Relaxed surfaces of Cs3Cd2Cl7 (I4/mmm)

Miller indices refer to the conventional cell with roughly a = 5.2 Å, c = 26.9 Å. A slab's termination, or an adsorbate's site, needn't be the most stable one. Unless it was free, the lattice is the bulk crystal's, which may come from another functional.

A (001) slab (2 Cd, 7 Cl and 3 Cs atoms), relaxed in r2SCAN+rVV10:
12
Lattice="5.2203 0 0 0 5.2203 0 0 0 26.7982" pbc="T T F"
Cl 0 0 8.182
Cs 2.61 2.61 8.491
Cd 0 0 10.744
Cl 2.61 0 10.862
Cl 0 2.61 10.862
Cl 0 0 13.399
Cs 2.61 2.61 13.399
Cl 2.61 0 15.937
Cl 0 2.61 15.937
Cd 0 0 16.054
Cs 2.61 2.61 18.307
Cl 0 0 18.616

A (101) slab (8 Cd, 28 Cl and 12 Cs atoms), relaxed in r2SCAN+rVV10:
48
Lattice="10.4405 0 0 -2.6101 13.7983 0 0 0 26.632" pbc="T T F"
Cl 0.005 0.356 8.109
Cl 7.531 2.487 8.527
Cl 2.914 2.504 8.555
Cd -0.027 2.605 8.861
Cd 5.228 3.083 9.107
Cl -0.017 4.993 9.244
Cs 5.202 8.697 9.826
Cl 5.25 5.435 9.86
Cs -0.013 8.416 9.923
Cl 7.885 10.786 10.104
Cl 2.547 10.894 10.077
Cs -0.102 13.347 10.733
Cs 5.338 13.355 10.731
Cl 5.24 1.859 11.363
Cl -0.015 2.027 11.411
Cs 2.57 4.303 11.791
Cs 7.866 4.312 11.871
Cl 2.604 7.723 12.17
Cl 7.838 7.709 12.265
Cd 2.6 10.302 12.568
Cd 7.834 10.276 12.605
Cl 0.002 10.347 12.792
Cl 5.211 10.396 12.767
Cl 2.596 12.802 13.35
Cl 7.844 12.82 13.282
Cl 2.609 1.476 13.84
Cl 7.84 1.427 13.866
Cd 5.217 1.547 14.027
Cd 0.01 1.521 14.064
Cl 5.213 4.114 14.367
Cl 0.006 4.101 14.462
Cs 0.04 7.52 14.841
Cs 5.185 7.512 14.761
Cl 2.626 9.797 15.221
Cl 7.81 9.964 15.269
Cs 0.102 12.274 15.899
Cs 5.103 12.266 15.901
Cl 5.165 1.037 16.528
Cl 0.063 0.93 16.555
Cs 2.623 3.408 16.709
Cs 7.849 3.126 16.806
Cl 7.801 6.388 16.772
Cl 2.627 6.83 17.388
Cd 7.822 8.74 17.525
Cd 2.637 9.219 17.771
Cl -0.304 9.32 18.077
Cl 5.52 9.336 18.105
Cl 2.605 11.468 18.523

A (110) slab (6 Cd, 21 Cl and 9 Cs atoms), relaxed in r2SCAN+rVV10:
36
Lattice="7.3826 0 0 -3.6913 13.5492 0 0 0 27.4538" pbc="T T F"
Cl 5.455 2.6 8.259
Cl 1.763 10.949 8.259
Cl 0.267 0 9.831
Cs 3.863 0 9.987
Cd -0.219 2.595 10.018
Cd 3.472 10.955 10.018
Cs 3.786 4.976 10.078
Cl 0.17 5.131 10.135
Cl 3.862 8.418 10.135
Cs 0.095 8.573 10.078
Cl 1.839 2.491 11.727
Cl -1.853 11.058 11.727
Cl 5.501 2.473 11.986
Cl 1.81 11.077 11.986
Cs 0.02 0 13.727
Cl 3.588 0 13.727
Cd 3.535 2.614 13.727
Cs 0.004 4.88 13.727
Cl 3.61 5.187 13.727
Cl -0.081 8.362 13.727
Cs 3.695 8.669 13.727
Cd -0.156 10.935 13.727
Cl 5.501 2.473 15.468
Cl 1.81 11.077 15.468
Cl 1.839 2.491 15.727
Cl -1.853 11.058 15.727
Cl 0.17 5.131 17.319
Cl 3.862 8.418 17.319
Cd -0.219 2.595 17.436
Cs 3.786 4.976 17.376
Cs 0.095 8.573 17.376
Cd 3.472 10.955 17.436
Cs 3.863 0 17.467
Cl 0.267 0 17.622
Cl 5.455 2.6 19.195
Cl 1.763 10.949 19.195

A (001) slab (4 Cd, 14 Cl and 6 Cs atoms), relaxed in r2SCAN+rVV10 with the first 14 atoms held:
24
Lattice="5.2203 0 0 0 5.2203 0 0 0 40.3474" pbc="T T F"
Cl 0 0 13.399
Cs 2.61 2.61 13.399
Cl 2.61 0 15.939
Cl 0 2.61 15.939
Cd 0 0 16.035
Cs 2.61 2.61 18.329
Cl 0 0 18.608
Cl 2.61 2.61 21.739
Cs 0 0 22.018
Cd 2.61 2.61 24.312
Cl 2.61 0 24.408
Cl 0 2.61 24.408
Cs 0 0 26.948
Cl 2.61 2.61 26.948
Cl 0 0 8.182
Cs 2.61 2.61 8.491
Cd 0 0 10.744
Cl 2.61 0 10.862
Cl 0 2.61 10.862
Cl 2.61 0 29.486
Cl 0 2.61 29.486
Cd 2.61 2.61 29.603
Cs 0 0 31.856
Cl 2.61 2.61 32.165
